Relaxed structures from a DFT study of an adatom of Hf on free-standing monolayer 2H-MoS2

They can include metastable forms and reference structures, such as a clean host or a free molecule. Learned potentials proposed many of the starting structures, and made any amorphous part.

A slab (HfMo36S72, charge -2, net moment 2 μB), relaxed in r2SCAN+rVV10:
109
Lattice="19.0338 0 0 -9.5169 16.4837 0 0 0 19" pbc="T T F"
S 6.315 1.832 7.325
S 9.501 1.832 7.294
S 12.66 1.85 7.274
S 7.906 4.586 7.307
S 11.089 4.588 7.288
S 14.284 4.593 7.312
S -3.155 7.322 7.327
S 6.327 7.337 7.346
S 9.498 7.342 7.311
S 12.691 7.347 7.29
S -4.751 10.082 7.315
S -1.57 10.071 7.333
S 11.098 10.09 7.329
S -3.172 12.819 7.322
S 0.022 12.816 7.338
S -4.779 15.566 7.344
S -1.597 15.559 7.305
S 1.598 15.558 7.33
S 3.13 1.829 7.397
S 15.883 1.874 7.393
S -1.568 4.548 7.403
S 1.57 4.544 7.403
S 4.733 4.576 7.353
S 0.01 7.315 7.364
S 3.167 7.323 7.368
S 1.604 10.075 7.367
S 4.772 10.092 7.397
S 7.911 10.097 7.38
S -6.362 12.835 7.361
S 3.212 12.822 7.405
S 4.759 15.522 7.423
S -0.028 1.763 7.518
S 6.387 12.855 7.496
S 9.487 12.855 7.458
S -7.988 15.579 7.475
S 7.859 15.601 7.71
Mo 9.507 5.499 8.85
Mo 12.674 5.52 8.838
Mo 9.498 0.003 8.851
Mo 12.682 0.084 8.856
Mo 4.753 2.746 8.909
Mo 7.922 2.75 8.857
Mo 14.202 2.749 8.85
Mo 11.086 2.757 8.851
Mo -3.175 5.51 8.899
Mo 0.003 5.507 8.943
Mo 3.167 5.494 8.927
Mo 6.337 5.495 8.887
Mo -4.757 8.246 8.862
Mo -1.588 8.248 8.896
Mo 1.584 8.243 8.92
Mo 4.754 8.236 8.923
Mo 7.927 8.235 8.897
Mo 11.106 8.239 8.86
Mo -6.33 10.982 8.886
Mo -3.165 10.988 8.876
Mo -0.002 10.992 8.901
Mo 3.169 10.986 8.947
Mo 9.537 10.96 8.929
Mo -4.745 13.728 8.894
Mo -1.583 13.734 8.873
Mo 1.587 13.73 8.911
Mo -6.318 16.477 8.946
Mo -3.168 16.479 8.875
Mo 15.667 0.15 9.009
Mo 1.58 2.742 8.995
Mo -1.594 2.771 9.015
Mo 6.349 10.981 8.982
Mo -7.896 13.713 8.985
Mo 4.758 13.693 9.014
Mo 7.971 13.672 9.123
Mo -9.469 16.454 9.141
S 6.362 1.828 10.431
S 9.507 1.836 10.403
S 7.939 4.575 10.417
S 11.095 4.59 10.395
S 14.224 4.595 10.403
S -3.191 7.342 10.44
S 9.529 7.31 10.42
S 12.688 7.326 10.41
S 11.14 10.03 10.445
S -4.744 10.061 10.428
S -1.594 10.08 10.448
S -3.153 12.814 10.435
S -0.013 12.83 10.449
S -1.578 15.57 10.423
S 1.575 15.615 10.408
S 3.209 1.831 10.504
S 12.639 1.873 10.466
S -1.604 4.648 10.505
S 1.593 4.603 10.51
S 4.773 4.578 10.46
S 3.169 7.326 10.478
S 6.352 7.31 10.455
S -0.011 7.351 10.476
S 4.746 10.044 10.505
S 7.954 10.028 10.491
S 1.563 10.07 10.478
S -6.283 12.781 10.478
S 3.12 12.798 10.515
S -4.705 15.552 10.458
S 0.009 1.863 10.605
S 9.622 12.687 10.554
S 6.33 12.765 10.599
S -7.782 15.532 10.567
S 15.816 2.023 10.664
S 4.647 15.512 10.689
S 8.48 15.199 11.094
Hf 6.598 16.395 11.726

A slab (HfMo36S72, charge -2, net moment 6 μB), relaxed in r2SCAN+rVV10:
109
Lattice="19.0338 0 0 -9.5169 16.4837 0 0 0 19" pbc="T T F"
S 9.518 1.83 7.146
S 7.929 4.577 7.144
S 11.107 4.577 7.146
S 3.169 7.327 7.149
S 6.344 7.327 7.146
S 9.517 7.329 7.145
S 12.691 7.326 7.147
S -1.585 10.073 7.149
S 1.586 10.074 7.149
S 0.001 12.82 7.149
S -1.586 15.564 7.15
S 0 1.83 7.206
S 3.172 1.83 7.162
S 6.341 1.829 7.152
S 12.695 1.828 7.155
S 15.862 1.831 7.164
S -1.585 4.577 7.162
S 1.585 4.578 7.16
S 4.754 4.576 7.152
S 14.28 4.576 7.155
S -3.169 7.327 7.151
S 0 7.322 7.155
S -4.756 10.075 7.15
S 4.756 10.076 7.15
S 7.931 10.078 7.153
S 11.103 10.079 7.153
S -6.345 12.822 7.161
S -3.175 12.822 7.155
S 3.176 12.822 7.156
S 6.345 12.822 7.162
S 9.517 12.821 7.163
S -7.931 15.567 7.206
S -4.759 15.567 7.16
S 1.588 15.564 7.151
S 4.76 15.567 7.163
S 7.932 15.568 7.208
Mo 0.002 0 8.722
Mo 3.197 0.015 8.725
Mo 9.517 -0.001 8.702
Mo 15.838 0.016 8.727
Mo 4.76 2.747 8.713
Mo 7.933 2.746 8.699
Mo 11.102 2.746 8.701
Mo 14.275 2.748 8.715
Mo 1.612 2.76 8.725
Mo 17.423 2.76 8.726
Mo -3.172 5.502 8.709
Mo 0 5.499 8.717
Mo 3.173 5.501 8.707
Mo 6.345 5.496 8.699
Mo 9.517 5.494 8.696
Mo 12.689 5.496 8.701
Mo -4.757 8.242 8.702
Mo -1.583 8.245 8.705
Mo 1.584 8.245 8.705
Mo 4.758 8.242 8.701
Mo 7.93 8.24 8.7
Mo 11.105 8.24 8.7
Mo -6.338 10.985 8.708
Mo -3.168 10.989 8.705
Mo 0 10.989 8.704
Mo 3.169 10.989 8.705
Mo 6.339 10.985 8.708
Mo 9.517 10.987 8.714
Mo -4.754 13.734 8.717
Mo -1.584 13.732 8.705
Mo 1.585 13.732 8.706
Mo 4.755 13.734 8.718
Mo 7.933 13.707 8.727
Mo 11.101 13.707 8.725
Mo -3.165 16.48 8.707
Mo 3.167 16.48 8.709
S 3.188 1.84 10.287
S 6.354 1.832 10.259
S 9.517 1.832 10.254
S 12.681 1.832 10.261
S 15.847 1.84 10.289
S -1.596 4.597 10.274
S 1.597 4.597 10.273
S 4.763 4.586 10.259
S 7.932 4.579 10.251
S 11.102 4.579 10.252
S 14.271 4.586 10.261
S -3.172 7.333 10.26
S 0 7.333 10.262
S 3.173 7.332 10.259
S 6.346 7.325 10.253
S 9.517 7.325 10.251
S 12.689 7.326 10.254
S -4.753 10.07 10.259
S -1.584 10.074 10.26
S 1.585 10.074 10.26
S 4.753 10.07 10.259
S 7.927 10.065 10.26
S 11.108 10.065 10.26
S -6.333 12.802 10.273
S -3.165 12.817 10.262
S 0 12.819 10.26
S 3.166 12.816 10.263
S 6.334 12.801 10.275
S 9.517 12.802 10.288
S -4.736 15.568 10.273
S -1.58 15.564 10.259
S 1.581 15.564 10.26
S 4.738 15.567 10.275
S 0.001 1.909 10.408
S -7.864 15.529 10.408
S 7.865 15.529 10.41
Hf 0.001 0.001 11.856

A slab (HfMo36S72), relaxed in r2SCAN+rVV10:
109
Lattice="19.0338 0 0 -9.5169 16.4837 0 0 0 19" pbc="T T F"
S 0.026 1.822 6.747
S 12.719 1.847 6.747
S 15.872 1.825 6.688
S 14.277 4.545 6.747
S -1.579 4.636 6.704
S 4.712 15.532 6.704
S 7.951 15.55 6.747
S 3.173 1.845 6.789
S 6.349 1.836 6.791
S 9.527 1.834 6.778
S 1.598 4.582 6.778
S 4.767 4.581 6.793
S 7.94 4.577 6.791
S 11.113 4.573 6.778
S -3.177 7.342 6.761
S 0.008 7.34 6.774
S 3.178 7.328 6.789
S 6.352 7.322 6.794
S 9.523 7.319 6.791
S 12.692 7.316 6.777
S -4.766 10.079 6.781
S -1.59 10.081 6.777
S 1.586 10.073 6.785
S 4.759 10.067 6.789
S 7.933 10.064 6.793
S 11.101 10.067 6.79
S -6.354 12.823 6.788
S -3.182 12.826 6.783
S -0.009 12.82 6.777
S 3.164 12.806 6.774
S 6.347 12.808 6.778
S 9.505 12.812 6.789
S -7.934 15.569 6.781
S -4.765 15.575 6.788
S -1.595 15.571 6.781
S 1.57 15.564 6.761
Mo -1.605 2.81 8.206
Mo 6.28 16.469 8.206
Mo 3.163 0.008 8.342
Mo 6.342 0.003 8.343
Mo 9.518 0.001 8.329
Mo 12.699 -0.001 8.294
Mo 19.022 0.007 8.314
Mo 7.944 2.745 8.343
Mo 11.133 2.74 8.322
Mo 14.355 2.701 8.293
Mo 1.583 2.766 8.336
Mo 4.763 2.75 8.349
Mo -3.167 5.486 8.294
Mo -0.006 5.5 8.316
Mo 3.176 5.498 8.344
Mo 6.354 5.492 8.35
Mo 9.532 5.486 8.343
Mo 12.71 5.472 8.322
Mo -4.759 8.24 8.329
Mo -1.588 8.244 8.326
Mo 1.585 8.244 8.341
Mo 4.762 8.239 8.347
Mo 7.937 8.235 8.35
Mo 11.111 8.23 8.343
Mo -3.178 10.992 8.336
Mo -0.004 10.991 8.336
Mo 3.17 10.988 8.341
Mo 6.343 10.984 8.344
Mo 9.516 10.983 8.348
Mo 12.685 10.989 8.343
Mo -4.767 13.741 8.342
Mo -1.592 13.739 8.336
Mo 1.583 13.736 8.326
Mo 4.751 13.738 8.316
Mo 7.913 13.729 8.336
Mo 11.091 13.74 8.341
S 3.166 1.841 9.895
S 6.355 1.832 9.9
S 9.547 1.827 9.888
S 12.769 1.816 9.855
S -0.054 1.854 9.883
S -1.629 4.546 9.857
S 14.329 4.517 9.854
S 1.575 4.595 9.888
S 4.762 4.581 9.904
S 7.947 4.573 9.902
S 11.133 4.561 9.889
S -3.175 7.309 9.87
S -0.011 7.319 9.886
S 3.171 7.329 9.9
S 6.35 7.323 9.906
S 9.53 7.315 9.902
S 12.707 7.301 9.888
S -4.759 10.068 9.892
S -1.592 10.071 9.889
S 1.58 10.076 9.896
S 4.755 10.073 9.9
S 7.931 10.069 9.904
S 11.107 10.064 9.9
S -6.354 12.824 9.897
S -3.177 12.823 9.893
S -0.001 12.826 9.889
S 3.172 12.833 9.886
S 6.325 12.821 9.887
S 9.505 12.821 9.895
S -7.951 15.579 9.885
S -4.766 15.574 9.897
S -1.582 15.571 9.892
S 1.599 15.578 9.87
S 4.765 15.621 9.857
S 7.883 15.602 9.882
Hf 16.511 1.456 10.545
S 15.344 2.133 12.312

A slab (HfMo36S72), relaxed in HSE06:
109
Lattice="18.902 0 0 -9.451 16.3696 0 0 0 19" pbc="T T F"
S 15.763 1.812 6.636
S 0.023 1.812 6.698
S 3.149 1.834 6.738
S 6.305 1.825 6.738
S 9.462 1.823 6.726
S 12.632 1.836 6.693
S 4.735 4.549 6.74
S 7.886 4.546 6.739
S 11.037 4.541 6.728
S 14.177 4.513 6.692
S -1.565 4.604 6.651
S 1.588 4.551 6.726
S -3.156 7.293 6.705
S 0.008 7.291 6.717
S 3.157 7.277 6.734
S 6.309 7.271 6.741
S 9.457 7.268 6.739
S 12.603 7.264 6.726
S -4.735 10.01 6.726
S -1.581 10.013 6.72
S 1.574 10.004 6.728
S 4.727 9.997 6.734
S 7.879 9.995 6.74
S 11.023 9.997 6.738
S -6.313 12.736 6.736
S -3.162 12.739 6.728
S -0.011 12.732 6.72
S 3.141 12.717 6.717
S 6.304 12.719 6.726
S 9.438 12.725 6.738
S 4.681 15.423 6.651
S 7.895 15.443 6.698
S -7.884 15.465 6.731
S -4.735 15.469 6.736
S -1.586 15.465 6.726
S 1.557 15.456 6.705
Mo -1.598 2.797 8.15
Mo 14.257 2.684 8.227
Mo -3.142 5.45 8.229
Mo 3.16 16.366 8.23
Mo 6.232 16.354 8.15
Mo 3.139 0.01 8.282
Mo 6.297 0.004 8.281
Mo 9.452 0.001 8.266
Mo 18.885 0.009 8.257
Mo 1.571 2.749 8.277
Mo 4.729 2.732 8.288
Mo 7.89 2.727 8.283
Mo 11.058 2.721 8.264
Mo 9.466 5.448 8.284
Mo 12.624 5.433 8.264
Mo -0.004 5.465 8.254
Mo 3.154 5.462 8.283
Mo 6.31 5.454 8.289
Mo -4.726 8.184 8.266
Mo -1.576 8.189 8.261
Mo 1.575 8.188 8.276
Mo 4.729 8.183 8.285
Mo 7.883 8.178 8.289
Mo 11.034 8.173 8.283
Mo -3.156 10.917 8.272
Mo -0.005 10.916 8.271
Mo 3.147 10.912 8.276
Mo 6.298 10.907 8.283
Mo 9.45 10.908 8.288
Mo 12.596 10.914 8.281
Mo -4.735 13.647 8.28
Mo -1.581 13.645 8.272
Mo 1.571 13.64 8.261
Mo 4.716 13.64 8.254
Mo 7.856 13.635 8.277
Mo 11.012 13.647 8.282
S -0.058 1.846 9.813
S 3.143 1.83 9.827
S 6.311 1.82 9.831
S 9.482 1.814 9.819
S 12.686 1.798 9.784
S -1.616 4.526 9.789
S 7.892 4.541 9.834
S 11.057 4.529 9.822
S 14.237 4.485 9.785
S 1.565 4.568 9.818
S 4.729 4.55 9.835
S -3.151 7.261 9.797
S -0.011 7.273 9.814
S 3.148 7.28 9.829
S 6.306 7.273 9.836
S 9.464 7.265 9.834
S 12.621 7.252 9.819
S -4.726 10 9.821
S -1.581 10.003 9.816
S 1.568 10.008 9.823
S 4.72 10.003 9.829
S 7.875 9.999 9.835
S 11.03 9.995 9.831
S -6.31 12.736 9.828
S -3.155 12.735 9.822
S -0.002 12.737 9.816
S 3.147 12.742 9.814
S 6.278 12.731 9.818
S 9.438 12.733 9.828
S -7.898 15.473 9.818
S -4.733 15.466 9.828
S -1.572 15.463 9.821
S 1.588 15.469 9.797
S 4.724 15.505 9.789
S 7.823 15.497 9.814
Hf 16.376 1.459 10.525
S 15.3 2.07 12.364

A slab (HfMo36S72, charge +1, net moment 1 μB), relaxed in HSE06:
109
Lattice="18.902 0 0 -9.451 16.3696 0 0 0 19" pbc="T T F"
S 9.417 1.823 7.333
S 12.574 1.82 7.31
S 15.73 1.822 7.323
S -1.576 4.549 7.339
S 10.994 4.557 7.322
S 14.154 4.556 7.309
S -3.159 7.281 7.315
S 0.01 7.255 7.347
S 12.572 7.29 7.333
S -1.579 9.999 7.33
S 1.585 9.988 7.344
S -0.006 12.723 7.331
S 3.164 12.719 7.348
S 4.713 15.445 7.34
S 1.558 15.45 7.315
S 0.021 1.839 7.431
S 6.259 1.821 7.404
S 1.591 4.503 7.421
S 4.709 4.512 7.418
S 7.847 4.548 7.365
S 3.157 7.252 7.379
S 6.296 7.27 7.385
S 9.429 7.287 7.365
S -4.744 10.014 7.35
S 4.741 9.995 7.38
S 7.891 10.023 7.42
S 10.994 10.027 7.406
S -3.177 12.738 7.372
S 6.336 12.725 7.421
S 7.858 15.418 7.43
S -1.6 15.457 7.35
S 3.134 1.742 7.533
S -6.352 12.767 7.497
S 9.501 12.773 7.536
S -4.787 15.472 7.494
S -7.897 15.463 7.681
Mo 6.329 -0.001 8.947
Mo 12.573 0.001 8.863
Mo 15.698 0.034 8.894
Mo 7.869 2.729 8.914
Mo 11.007 2.732 8.865
Mo 14.144 2.738 8.863
Mo 17.264 2.741 8.893
Mo -0.01 5.452 8.914
Mo 6.294 5.453 8.937
Mo 9.438 5.455 8.898
Mo 12.581 5.458 8.864
Mo 15.729 5.466 8.863
Mo -1.58 8.176 8.874
Mo 1.571 8.177 8.903
Mo 4.72 8.178 8.929
Mo 7.868 8.18 8.937
Mo 11.014 8.178 8.915
Mo 14.171 8.175 8.875
Mo -3.144 10.898 8.895
Mo 0.001 10.903 8.879
Mo 3.146 10.905 8.904
Mo 12.609 10.876 8.948
Mo -1.568 13.629 8.895
Mo 1.571 13.636 8.875
Mo 4.715 13.638 8.915
Mo -0.002 16.365 8.875
Mo 18.766 0.067 9.001
Mo 1.579 2.734 9.025
Mo 4.725 2.721 9.005
Mo 3.148 5.455 8.955
Mo 6.291 10.902 8.956
Mo 9.449 10.905 9.008
Mo -4.694 13.615 8.994
Mo 7.861 13.622 9.024
Mo -7.835 13.614 9.171
Mo -6.261 16.336 9.169
S 9.462 1.812 10.43
S 12.573 1.824 10.408
S 15.681 1.851 10.441
S 11.023 4.54 10.423
S -1.629 4.573 10.432
S 14.15 4.556 10.408
S -3.159 7.269 10.418
S -0.02 7.281 10.443
S 12.605 7.255 10.43
S -1.566 9.984 10.429
S 1.562 10.001 10.443
S 0.012 12.719 10.429
S 3.125 12.731 10.444
S 1.567 15.457 10.419
S 4.666 15.48 10.433
S 6.345 1.818 10.505
S 7.886 4.544 10.464
S 1.557 4.6 10.51
S 4.734 4.571 10.513
S 3.136 7.291 10.478
S 6.293 7.271 10.482
S 9.451 7.254 10.465
S -4.693 9.954 10.452
S 4.696 9.993 10.478
S 7.851 9.972 10.514
S 11.042 9.953 10.506
S -3.088 12.686 10.478
S 6.236 12.706 10.511
S -1.524 15.443 10.452
S -0.078 1.936 10.563
S 3.168 1.862 10.61
S -6.19 12.588 10.561
S 9.412 12.686 10.611
S -4.551 15.424 10.561
S 7.72 15.452 10.561
S -7.224 15.083 11.13
Hf -9.157 16.183 11.691

A slab (HfMo36S72, charge +1, net moment 1 μB), relaxed in HSE06:
109
Lattice="18.902 0 0 -9.451 16.3696 0 0 0 19" pbc="T T F"
S 7.876 15.474 6.531
S 0.014 1.857 6.609
S 15.738 1.856 6.611
S 4.733 10.014 6.649
S 7.876 10.012 6.648
S 11.018 10.014 6.65
S -6.294 12.735 6.636
S 3.143 12.735 6.635
S 6.326 12.741 6.598
S 9.425 12.742 6.598
S -7.84 15.469 6.575
S 4.69 15.469 6.575
S 3.16 1.84 6.659
S 6.305 1.834 6.67
S 9.447 1.834 6.67
S 12.592 1.84 6.66
S -1.576 4.557 6.654
S 1.589 4.554 6.663
S 4.732 4.561 6.671
S 7.876 4.562 6.673
S 11.02 4.561 6.671
S 14.162 4.554 6.664
S -3.154 7.28 6.661
S 0.003 7.28 6.661
S 3.157 7.286 6.665
S 6.304 7.287 6.665
S 9.448 7.287 6.666
S 12.594 7.286 6.666
S -4.726 10.009 6.654
S -1.576 10.01 6.657
S 1.575 10.008 6.654
S -3.149 12.744 6.655
S -0.003 12.743 6.654
S -4.719 15.48 6.655
S -1.575 15.476 6.666
S 1.569 15.48 6.655
Mo 4.75 13.664 8.149
Mo 7.875 13.716 8.118
Mo 11 13.665 8.15
Mo 6.291 16.338 8.064
Mo 9.461 16.339 8.062
Mo 3.135 0.009 8.191
Mo 6.298 0.013 8.215
Mo 9.454 0.013 8.215
Mo 12.616 0.009 8.191
Mo 1.589 2.731 8.204
Mo 4.73 2.74 8.218
Mo 7.876 2.742 8.222
Mo 11.022 2.74 8.219
Mo 14.163 2.73 8.206
Mo 17.327 2.721 8.176
Mo 0.003 5.456 8.207
Mo 3.155 5.469 8.217
Mo 6.303 5.473 8.22
Mo 9.449 5.473 8.221
Mo 12.596 5.469 8.218
Mo 15.749 5.457 8.207
Mo -4.729 8.194 8.209
Mo -1.575 8.19 8.207
Mo 1.578 8.194 8.208
Mo 4.732 8.205 8.21
Mo 7.876 8.205 8.21
Mo 11.019 8.205 8.21
Mo -6.308 10.926 8.193
Mo -3.153 10.923 8.202
Mo 0.002 10.923 8.202
Mo 3.157 10.926 8.193
Mo 6.311 10.945 8.185
Mo 9.439 10.946 8.186
Mo -4.732 13.656 8.195
Mo -1.575 13.652 8.206
Mo 1.581 13.655 8.195
S -0.017 1.77 9.732
S 15.769 1.769 9.733
S -1.575 4.535 9.741
S -4.734 10.021 9.749
S -1.575 10.014 9.75
S 1.583 10.02 9.748
S 4.739 10.039 9.745
S 7.875 10.039 9.745
S 11.012 10.04 9.745
S -3.159 12.744 9.748
S 0.009 12.744 9.748
S -6.331 12.755 9.722
S 3.18 12.754 9.721
S 6.338 12.817 9.698
S 9.411 12.818 9.699
S -7.956 15.448 9.711
S 4.804 15.447 9.711
S -4.746 15.468 9.749
S 1.595 15.467 9.749
S 3.155 1.817 9.753
S 6.301 1.828 9.768
S 9.45 1.827 9.768
S 12.596 1.817 9.754
S 1.579 4.552 9.756
S 4.728 4.561 9.768
S 7.876 4.563 9.771
S 11.023 4.561 9.769
S 14.173 4.552 9.757
S -3.152 7.28 9.754
S 0.001 7.28 9.754
S 3.156 7.296 9.759
S 6.303 7.299 9.763
S 9.448 7.3 9.763
S 12.596 7.296 9.76
S -1.575 15.467 9.76
Hf 7.878 16.228 10.542
S 7.872 15.178 12.469

A slab (HfMo36S72, net moment 2 μB), relaxed in HSE06:
109
Lattice="18.902 0 0 -9.451 16.3696 0 0 0 19" pbc="T T F"
S 0.001 1.81 7.138
S 3.157 1.822 7.101
S 6.3 1.819 7.092
S 9.452 1.818 7.083
S 12.603 1.819 7.091
S 15.747 1.822 7.1
S -1.575 4.542 7.103
S 1.577 4.542 7.104
S 4.726 4.546 7.092
S 7.876 4.547 7.082
S 11.027 4.547 7.081
S 14.177 4.546 7.091
S -3.149 7.276 7.087
S 0.001 7.271 7.093
S 3.15 7.275 7.087
S 6.301 7.275 7.084
S 9.451 7.275 7.081
S 12.602 7.275 7.083
S -4.724 10.005 7.087
S -1.575 10.004 7.087
S 1.576 10.004 7.087
S 4.725 10.004 7.087
S 7.877 10.004 7.092
S 11.026 10.004 7.092
S -6.305 12.734 7.104
S -3.154 12.735 7.093
S 0.001 12.732 7.087
S 3.155 12.734 7.093
S 6.306 12.733 7.104
S 9.451 12.724 7.101
S -7.884 15.465 7.139
S -4.73 15.464 7.104
S -1.575 15.459 7.088
S 1.576 15.459 7.087
S 4.731 15.463 7.104
S 7.885 15.464 7.139
Mo 6.309 0 8.64
Mo 9.452 0.001 8.633
Mo 12.595 0 8.64
Mo 4.732 2.732 8.647
Mo 7.88 2.73 8.632
Mo 11.023 2.73 8.632
Mo 14.171 2.732 8.645
Mo -3.153 5.463 8.639
Mo 0.001 5.458 8.649
Mo 3.154 5.463 8.64
Mo 6.305 5.458 8.632
Mo 9.452 5.456 8.628
Mo 12.598 5.458 8.631
Mo -4.725 8.184 8.632
Mo -1.575 8.187 8.635
Mo 1.576 8.186 8.636
Mo 4.727 8.184 8.633
Mo 7.876 8.18 8.632
Mo 11.027 8.18 8.632
Mo -6.296 10.907 8.64
Mo -3.148 10.912 8.636
Mo 0.001 10.913 8.634
Mo 3.15 10.912 8.636
Mo 6.297 10.906 8.64
Mo 9.451 10.905 8.646
Mo -4.724 13.641 8.65
Mo -1.573 13.641 8.636
Mo 1.574 13.64 8.636
Mo 4.725 13.64 8.649
Mo -0.001 0.002 8.695
Mo 3.17 0.03 8.66
Mo 15.734 0.029 8.66
Mo 1.611 2.73 8.66
Mo 17.293 2.73 8.659
Mo 7.893 13.609 8.66
Mo 11.01 13.609 8.66
S 3.178 1.835 10.219
S 6.315 1.822 10.186
S 9.452 1.82 10.18
S 12.589 1.822 10.185
S 15.726 1.835 10.217
S 0 1.854 10.249
S 7.88 4.549 10.178
S 11.024 4.549 10.178
S -1.586 4.564 10.194
S 1.587 4.564 10.195
S 4.736 4.558 10.186
S 14.168 4.557 10.185
S -3.152 7.282 10.183
S 0 7.283 10.186
S 3.153 7.282 10.184
S 6.303 7.274 10.18
S 9.452 7.271 10.178
S 12.601 7.274 10.179
S -4.721 9.998 10.184
S -1.573 10.004 10.183
S 1.574 10.004 10.183
S 4.722 9.998 10.184
S 7.872 9.99 10.186
S 11.031 9.99 10.186
S -6.292 12.714 10.195
S -3.143 12.728 10.186
S 0.001 12.73 10.183
S 3.144 12.728 10.186
S 6.293 12.714 10.195
S 9.451 12.7 10.218
S -7.846 15.443 10.25
S 7.847 15.443 10.249
S -4.706 15.461 10.195
S -1.568 15.459 10.184
S 1.57 15.459 10.184
S 4.707 15.461 10.195
Hf 0 0.001 11.919

A slab (HfMo36S72, charge -1, net moment 1 μB), relaxed in HSE06:
109
Lattice="18.902 0 0 -9.451 16.3696 0 0 0 19" pbc="T T F"
S 6.286 1.822 7.399
S 9.458 1.813 7.382
S 12.637 1.798 7.43
S 4.714 4.55 7.431
S 11.035 4.544 7.382
S 7.869 4.551 7.392
S 14.195 4.602 7.392
S -3.132 7.287 7.411
S 0.013 7.269 7.445
S 3.154 7.273 7.449
S 6.293 7.283 7.43
S 9.44 7.286 7.398
S 12.601 7.304 7.379
S -4.731 10.018 7.393
S -1.57 10.001 7.408
S 1.587 9.995 7.445
S 11.01 10.028 7.411
S -3.165 12.73 7.393
S -0.001 12.711 7.411
S -6.337 12.753 7.436
S -1.6 15.447 7.38
S 1.538 15.417 7.393
S -4.754 15.462 7.412
S 3.124 1.827 7.467
S 15.82 1.922 7.481
S -1.542 4.543 7.486
S 1.572 4.527 7.483
S 4.741 10.016 7.483
S 7.856 10.022 7.466
S 3.17 12.705 7.486
S 9.393 12.781 7.55
S 4.671 15.349 7.481
S -7.948 15.485 7.55
S -0.008 1.771 7.597
S 6.338 12.761 7.597
S 7.733 15.542 7.847
Mo 7.881 2.724 8.931
Mo 11.029 2.727 8.932
Mo 9.457 5.454 8.931
Mo 12.596 5.494 8.927
Mo -4.725 8.202 8.939
Mo 11.028 8.192 8.939
Mo -3.154 10.916 8.944
Mo -1.59 13.633 8.94
Mo -3.155 16.364 8.939
Mo -0.035 16.356 8.928
Mo 3.176 0.001 9.007
Mo 15.362 0.225 9.038
Mo 4.737 2.731 8.977
Mo 14.204 2.834 8.969
Mo -3.149 5.497 8.981
Mo 0.011 5.48 9.022
Mo 3.159 5.459 9
Mo 6.306 5.453 8.962
Mo -1.574 8.2 8.97
Mo 1.576 8.184 8.994
Mo 4.728 8.176 9
Mo 7.879 8.174 8.976
Mo -6.297 10.914 8.958
Mo -0.012 10.905 8.97
Mo 3.135 10.891 9.022
Mo 9.463 10.89 9.007
Mo -4.725 13.638 8.958
Mo 1.542 13.621 8.982
Mo 3.073 16.293 8.97
Mo 1.596 2.735 9.066
Mo -1.53 2.792 9.098
Mo 6.305 10.891 9.065
Mo -7.857 13.63 9.055
Mo 4.693 13.569 9.098
Mo 0.052 0.005 9.211
Mo 7.897 13.593 9.21
S 6.328 1.811 10.492
S 9.455 1.815 10.471
S 12.595 1.823 10.48
S 4.752 4.545 10.526
S 7.896 4.536 10.485
S 11.032 4.546 10.47
S 14.141 4.635 10.514
S -3.163 7.315 10.512
S -0.007 7.309 10.544
S 3.153 7.274 10.545
S 6.316 7.253 10.526
S 9.472 7.255 10.492
S 12.598 7.295 10.483
S -4.721 10.005 10.495
S -1.594 10.015 10.512
S 1.543 9.992 10.544
S 11.058 9.972 10.514
S -6.251 12.703 10.538
S -3.149 12.727 10.495
S -0.041 12.724 10.512
S -4.682 15.449 10.515
S 1.483 15.447 10.514
S -1.593 15.453 10.484
S 3.209 1.821 10.563
S -1.574 4.648 10.586
S 1.599 4.581 10.576
S 4.708 9.965 10.576
S 7.904 9.952 10.563
S 9.545 12.608 10.622
S 3.064 12.681 10.587
S -7.722 15.44 10.622
S 0.048 1.875 10.67
S 15.721 2.074 10.711
S 6.276 12.661 10.67
S 4.491 15.358 10.711
S 8.458 15.124 11.157
Hf 6.517 16.246 11.621
